Relaxed structures from a DFT study of an adatom of F on free-standing monolayer SnS (puckered)

They can include metastable forms and reference structures, such as a clean host or a free molecule. Learned potentials proposed many of the starting structures, and made any amorphous part.

A slab (FS98Sn98, net moment 1 μB), relaxed in r2SCAN+rVV10:
197
Lattice="27.7113 0 0 0 30.4743 0 0 0 19" pbc="T T F"
Sn 0.023 4.351 7.102
Sn 23.729 4.352 7.102
S 25.732 2.639 7.203
Sn 3.969 4.338 7.234
Sn 19.783 4.338 7.234
Sn 23.758 0.016 7.263
Sn 27.706 0.017 7.263
Sn 7.923 4.348 7.284
Sn 11.876 4.346 7.295
Sn 15.83 4.348 7.285
Sn 3.955 8.71 7.308
Sn 7.92 8.713 7.315
Sn 11.876 8.712 7.323
Sn 15.832 8.713 7.315
Sn 19.797 8.71 7.309
Sn 23.757 8.702 7.267
Sn 27.706 8.702 7.267
Sn 0.001 13.063 7.328
Sn 3.956 13.058 7.345
Sn 19.796 13.059 7.345
Sn 23.752 13.063 7.328
Sn -0.001 26.118 7.328
Sn 3.951 26.125 7.346
Sn 19.801 26.126 7.347
Sn 23.754 26.118 7.329
Sn 3.956 30.467 7.288
Sn 7.917 30.456 7.304
Sn 11.876 30.46 7.313
Sn 15.835 30.457 7.305
Sn 19.797 30.466 7.288
Sn 7.911 13.055 7.361
Sn 11.876 13.061 7.363
Sn 15.841 13.056 7.362
Sn 0.001 17.412 7.35
Sn 3.961 17.412 7.362
Sn 7.918 17.41 7.374
Sn 11.876 17.407 7.379
Sn 15.835 17.41 7.375
Sn 19.791 17.413 7.362
Sn 23.751 17.413 7.351
Sn 0.001 21.764 7.35
Sn 3.96 21.766 7.361
Sn 7.918 21.766 7.372
Sn 11.876 21.77 7.376
Sn 15.835 21.767 7.372
Sn 19.793 21.766 7.362
Sn 23.752 21.764 7.351
Sn 7.914 26.12 7.351
Sn 11.876 26.112 7.351
Sn 15.838 26.121 7.351
S 1.99 2.605 7.64
S 21.763 2.605 7.64
S 5.944 2.611 7.703
S 9.898 2.611 7.723
S 13.855 2.61 7.723
S 17.809 2.611 7.703
S 25.732 6.947 7.654
S 1.97 6.963 7.686
S 5.939 6.974 7.715
S 9.899 6.974 7.736
S 13.854 6.974 7.737
S 17.813 6.975 7.715
S 21.782 6.963 7.686
S 1.978 11.319 7.748
S 21.774 11.319 7.748
S 25.732 11.324 7.736
S 5.936 28.727 7.749
S 17.817 28.727 7.749
S 1.961 28.755 7.746
S 21.791 28.755 7.746
S 25.732 28.755 7.713
S 5.929 11.311 7.771
S 9.894 11.322 7.779
S 13.858 11.323 7.779
S 17.823 11.311 7.772
S 1.981 15.675 7.779
S 5.939 15.673 7.794
S 9.896 15.669 7.801
S 13.857 15.669 7.801
S 17.814 15.673 7.794
S 21.771 15.675 7.78
S 25.732 15.675 7.771
S 1.981 20.029 7.786
S 5.939 20.029 7.798
S 9.896 20.032 7.805
S 13.856 20.032 7.805
S 17.813 20.03 7.799
S 21.772 20.029 7.787
S 25.732 20.029 7.78
S 1.977 24.384 7.776
S 5.927 24.393 7.789
S 9.893 24.381 7.793
S 13.859 24.382 7.794
S 17.826 24.394 7.79
S 21.775 24.384 7.776
S 25.732 24.383 7.767
S 9.897 28.726 7.758
S 13.855 28.727 7.758
S 23.816 4.665 9.68
S 27.647 4.664 9.68
S 7.911 0.446 9.829
S 11.876 0.447 9.838
S 15.841 0.446 9.83
S 3.944 0.459 9.809
S 19.809 0.458 9.809
S 23.806 0.542 9.796
S 27.658 0.543 9.796
S 3.944 4.783 9.768
S 7.912 4.788 9.814
S 11.876 4.785 9.826
S 15.84 4.788 9.815
S 19.808 4.783 9.767
S 3.934 9.103 9.848
S 19.818 9.103 9.848
S 23.764 9.112 9.804
S 27.699 9.113 9.804
Sn 25.732 2.282 9.927
S 7.907 9.125 9.853
S 11.876 9.133 9.859
S 15.845 9.126 9.853
S -0.003 13.485 9.861
S 3.952 13.483 9.877
S 7.909 13.482 9.893
S 11.876 13.485 9.896
S 15.843 13.482 9.894
S 19.801 13.483 9.878
S 23.755 13.485 9.861
S -0.002 17.848 9.881
S 3.956 17.849 9.892
S 7.916 17.849 9.904
S 11.876 17.849 9.908
S 15.836 17.849 9.904
S 19.797 17.849 9.893
S 23.754 17.849 9.881
S 3.953 22.212 9.89
S 7.91 22.216 9.901
S 11.876 22.214 9.905
S 15.842 22.217 9.901
S 19.8 22.213 9.891
S 23.756 22.211 9.88
S 27.708 22.211 9.879
S 3.939 26.591 9.875
S 7.909 26.575 9.878
S 11.876 26.569 9.878
S 15.843 26.576 9.879
S 19.814 26.591 9.876
S 23.761 26.582 9.854
S 27.703 26.582 9.853
Sn 1.972 2.239 10.198
Sn 5.928 2.182 10.24
Sn 17.826 2.182 10.239
Sn 21.781 2.239 10.198
Sn 25.732 6.435 10.178
Sn 1.929 6.455 10.195
Sn 5.927 6.519 10.24
Sn 17.825 6.519 10.24
Sn 21.823 6.455 10.194
Sn 9.893 2.182 10.256
Sn 13.859 2.182 10.256
Sn 9.894 6.517 10.263
Sn 13.858 6.517 10.263
Sn 1.957 10.843 10.272
Sn 5.916 10.845 10.295
Sn 17.836 10.846 10.295
Sn 21.796 10.844 10.272
Sn 25.732 10.845 10.26
Sn 9.89 10.86 10.303
Sn 13.862 10.86 10.304
Sn 1.972 15.219 10.307
Sn 5.928 15.218 10.321
Sn 9.891 15.217 10.329
Sn 13.861 15.217 10.329
Sn 17.825 15.218 10.322
Sn 21.78 15.219 10.308
Sn 25.732 15.22 10.3
Sn 1.975 19.586 10.316
Sn 5.934 19.585 10.327
Sn 9.895 19.586 10.334
Sn 13.857 19.586 10.334
Sn 17.819 19.585 10.328
Sn 21.777 19.586 10.316
Sn 25.732 19.586 10.31
Sn 1.972 23.95 10.306
Sn 5.931 23.951 10.319
Sn 9.894 23.952 10.324
Sn 13.858 23.953 10.324
Sn 17.822 23.952 10.319
Sn 21.781 23.951 10.307
Sn 25.732 23.954 10.299
Sn 1.967 28.323 10.276
Sn 5.931 28.324 10.284
Sn 9.894 28.307 10.293
Sn 13.858 28.308 10.293
Sn 17.822 28.325 10.284
Sn 21.786 28.322 10.276
Sn 25.732 28.337 10.256
F 25.733 2.402 11.898

A slab (FS50Sn50, charge -1), relaxed in rev-vdW-DF2:
101
Lattice="20.2639 0 0 0 21.2164 0 0 0 19" pbc="T T F"
Sn 8.105 0.039 6.948
Sn 16.295 4.174 6.936
Sn 20.179 4.174 6.937
Sn 4.023 4.266 6.942
Sn 8.106 4.283 6.938
Sn 12.189 4.266 6.942
Sn 4.039 8.528 6.928
Sn 8.105 8.522 6.932
Sn 12.172 8.53 6.926
Sn 16.216 8.492 6.932
Sn 20.26 8.492 6.932
Sn 4.053 12.778 6.932
Sn 8.105 12.792 6.925
Sn 12.158 12.779 6.932
Sn 16.216 12.781 6.94
Sn 20.259 12.781 6.94
Sn 4.041 17.038 6.945
Sn 8.106 17.016 6.941
Sn 12.17 17.039 6.945
Sn 4.025 0.025 6.953
Sn 12.185 0.024 6.952
Sn 16.273 0.085 6.962
Sn 20.202 0.086 6.964
Sn 0.002 17.042 6.961
Sn 16.209 17.044 6.962
S 18.237 2.401 7.218
S 2.019 2.442 7.318
S 14.193 2.442 7.319
S 6.078 2.491 7.31
S 10.135 2.491 7.309
S 2.041 6.741 7.3
S 6.072 6.725 7.295
S 10.14 6.726 7.295
S 14.17 6.744 7.299
S 18.238 6.702 7.312
S 2.022 10.983 7.299
S 6.086 10.988 7.296
S 10.124 10.989 7.296
S 14.189 10.984 7.299
S 18.237 10.985 7.304
S 2.028 15.227 7.314
S 6.079 15.223 7.307
S 10.132 15.222 7.307
S 14.183 15.229 7.313
S 18.238 15.236 7.321
S 2.033 19.45 7.339
S 14.18 19.449 7.338
S 6.084 19.458 7.324
S 10.128 19.459 7.325
S 18.238 19.454 7.338
S 0.02 0.293 9.534
S 16.192 0.291 9.532
S 4.058 0.365 9.518
S 8.106 0.373 9.509
S 12.154 0.365 9.517
S 0.015 4.587 9.509
S 4.041 4.597 9.501
S 8.106 4.622 9.501
S 12.17 4.598 9.501
S 16.193 4.592 9.507
S 8.105 8.849 9.492
S 0 8.851 9.493
S 4.063 8.87 9.49
S 12.147 8.872 9.489
S 16.211 8.85 9.493
S 0 13.104 9.504
S 4.052 13.096 9.495
S 8.105 13.104 9.489
S 12.158 13.096 9.495
S 16.21 13.105 9.504
S 0.01 17.331 9.527
S 4.069 17.326 9.51
S 8.106 17.332 9.509
S 12.142 17.327 9.51
S 16.201 17.332 9.528
Sn 1.998 2.148 9.887
Sn 14.213 2.145 9.887
Sn 6.07 2.166 9.875
Sn 10.139 2.166 9.875
Sn 18.236 6.321 9.883
Sn 1.982 6.377 9.867
Sn 6.062 6.407 9.859
Sn 10.148 6.407 9.859
Sn 14.225 6.381 9.866
Sn 2.024 10.645 9.863
Sn 14.186 10.645 9.863
Sn 18.237 10.634 9.866
Sn 6.079 10.66 9.861
Sn 10.13 10.661 9.861
Sn 2.023 14.903 9.878
Sn 6.076 14.899 9.871
Sn 10.135 14.898 9.871
Sn 14.186 14.903 9.877
Sn 18.237 14.904 9.883
Sn 2.017 19.135 9.908
Sn 6.076 19.129 9.886
Sn 10.134 19.129 9.887
Sn 14.193 19.137 9.908
Sn 18.237 19.165 9.937
Sn 18.238 1.816 10.472
F 18.237 0.545 12.075

A slab (FS98Sn98, charge -1), relaxed in r2SCAN+rVV10:
197
Lattice="27.7113 0 0 0 30.4743 0 0 0 19" pbc="T T F"
Sn 11.876 17.422 6.949
Sn 11.876 0 6.985
Sn 23.799 0.016 7.025
Sn 27.664 0.017 7.025
Sn 23.842 4.184 6.963
Sn 27.621 4.184 6.963
Sn 3.905 4.294 6.984
Sn 7.897 4.337 6.977
Sn 11.876 4.344 6.975
Sn 15.856 4.337 6.977
Sn 19.847 4.294 6.985
Sn 23.768 8.646 6.958
Sn 27.696 8.645 6.958
Sn 3.932 8.684 6.96
Sn 7.894 8.686 6.962
Sn 11.876 8.697 6.959
Sn 15.858 8.686 6.962
Sn 19.821 8.684 6.96
Sn 3.949 13.058 6.953
Sn 7.912 13.063 6.951
Sn 11.876 13.056 6.953
Sn 15.841 13.063 6.951
Sn 19.804 13.058 6.954
Sn 23.758 13.055 6.955
Sn 27.706 13.055 6.955
Sn -0.002 17.435 6.96
Sn 3.955 17.43 6.955
Sn 7.915 17.423 6.951
Sn 15.837 17.423 6.951
Sn 19.798 17.43 6.955
Sn 23.754 17.435 6.96
Sn -0.002 21.801 6.974
Sn 3.959 21.79 6.965
Sn 7.919 21.776 6.958
Sn 11.876 21.767 6.956
Sn 15.834 21.776 6.958
Sn 19.794 21.789 6.965
Sn 23.754 21.801 6.974
Sn 3.959 26.135 6.982
Sn 7.919 26.118 6.975
Sn 11.876 26.121 6.974
Sn 15.833 26.118 6.975
Sn 19.793 26.135 6.982
Sn 0.004 26.151 7.001
Sn 23.748 26.151 7.002
Sn 3.935 30.438 7
Sn 19.817 30.438 7
Sn 7.907 30.463 6.989
Sn 15.845 30.463 6.988
S 1.966 2.522 7.429
S 21.786 2.522 7.429
S 25.732 2.476 7.397
S 5.931 2.598 7.411
S 9.894 2.613 7.406
S 13.859 2.613 7.406
S 17.822 2.598 7.411
S 5.92 6.947 7.387
S 17.832 6.948 7.387
S 25.732 6.919 7.401
S 1.982 6.953 7.387
S 9.892 6.967 7.388
S 13.861 6.967 7.388
S 21.77 6.954 7.387
S 1.975 11.325 7.38
S 5.937 11.333 7.38
S 9.893 11.324 7.375
S 13.86 11.324 7.375
S 17.815 11.333 7.38
S 21.778 11.325 7.38
S 25.732 11.327 7.383
S 1.977 15.696 7.38
S 5.934 15.69 7.376
S 9.897 15.685 7.375
S 13.856 15.685 7.375
S 17.818 15.69 7.376
S 21.776 15.696 7.38
S 25.732 15.697 7.381
S 5.939 20.041 7.381
S 9.898 20.029 7.379
S 13.854 20.029 7.379
S 17.814 20.041 7.381
S 1.978 20.053 7.387
S 21.775 20.052 7.387
S 25.732 20.056 7.391
S 1.987 24.39 7.402
S 5.953 24.376 7.393
S 9.904 24.378 7.396
S 13.848 24.378 7.396
S 17.799 24.376 7.393
S 21.766 24.39 7.402
S 25.732 24.402 7.414
S 1.991 28.702 7.437
S 5.951 28.715 7.424
S 9.901 28.736 7.41
S 13.852 28.735 7.41
S 17.801 28.715 7.424
S 21.761 28.702 7.437
S 25.732 28.71 7.441
S 3.97 0.41 9.531
S 7.921 0.434 9.515
S 11.876 0.441 9.512
S 15.831 0.434 9.515
S 19.783 0.41 9.531
S 0.007 4.734 9.494
S 23.746 4.734 9.494
S 3.938 4.758 9.504
S 7.91 4.793 9.502
S 11.876 4.8 9.499
S 15.843 4.793 9.502
S 19.815 4.758 9.505
S -0.003 9.135 9.483
S 7.907 9.144 9.486
S 15.845 9.145 9.486
S 23.756 9.135 9.483
S 3.958 9.151 9.485
S 11.876 9.151 9.484
S 19.794 9.152 9.485
S -0.001 13.513 9.482
S 3.956 13.511 9.48
S 7.917 13.512 9.478
S 11.876 13.505 9.479
S 15.835 13.512 9.478
S 19.797 13.511 9.48
S 23.754 13.513 9.482
S 0 17.874 9.488
S 3.958 17.869 9.483
S 7.916 17.86 9.479
S 11.876 17.856 9.477
S 15.836 17.86 9.479
S 19.794 17.869 9.483
S 23.753 17.873 9.488
S 0.002 22.221 9.503
S 3.965 22.211 9.493
S 7.926 22.198 9.487
S 11.876 22.193 9.486
S 15.826 22.198 9.487
S 19.787 22.211 9.493
S 23.75 22.221 9.503
S 0.017 26.537 9.533
S 3.988 26.523 9.512
S 7.935 26.541 9.507
S 15.817 26.541 9.507
S 19.764 26.523 9.512
S 23.736 26.537 9.533
S 11.876 26.552 9.504
S 0.035 0.308 9.567
S 23.717 0.308 9.568
Sn 5.922 2.16 9.941
Sn 9.891 2.174 9.934
Sn 13.861 2.174 9.934
Sn 17.83 2.16 9.941
Sn 25.732 6.413 9.934
Sn 1.926 6.475 9.915
Sn 5.901 6.508 9.915
Sn 9.886 6.53 9.917
Sn 13.866 6.53 9.917
Sn 17.852 6.508 9.915
Sn 21.827 6.475 9.915
Sn 1.965 10.867 9.907
Sn 5.924 10.883 9.907
Sn 9.888 10.881 9.902
Sn 13.865 10.881 9.902
Sn 17.829 10.883 9.908
Sn 21.788 10.867 9.908
Sn 25.732 10.857 9.909
Sn 1.975 15.246 9.907
Sn 5.934 15.245 9.903
Sn 9.897 15.244 9.902
Sn 13.856 15.244 9.902
Sn 17.819 15.245 9.904
Sn 21.777 15.246 9.907
Sn 25.732 15.245 9.908
Sn 1.979 19.611 9.914
Sn 5.938 19.603 9.909
Sn 9.897 19.594 9.908
Sn 13.856 19.594 9.908
Sn 17.814 19.603 9.909
Sn 21.773 19.611 9.914
Sn 25.732 19.612 9.917
Sn 5.941 23.947 9.922
Sn 9.899 23.933 9.923
Sn 13.854 23.933 9.923
Sn 17.812 23.947 9.922
Sn 1.982 23.964 9.931
Sn 21.771 23.964 9.931
Sn 25.732 23.966 9.939
Sn 5.94 28.269 9.949
Sn 9.898 28.288 9.936
Sn 13.854 28.288 9.936
Sn 17.812 28.268 9.949
Sn 1.941 2.116 9.963
Sn 21.811 2.115 9.963
Sn 1.978 28.283 9.97
Sn 21.774 28.283 9.97
Sn 25.732 28.31 10.002
Sn 25.732 1.751 10.59
F 25.732 0.38 12.051
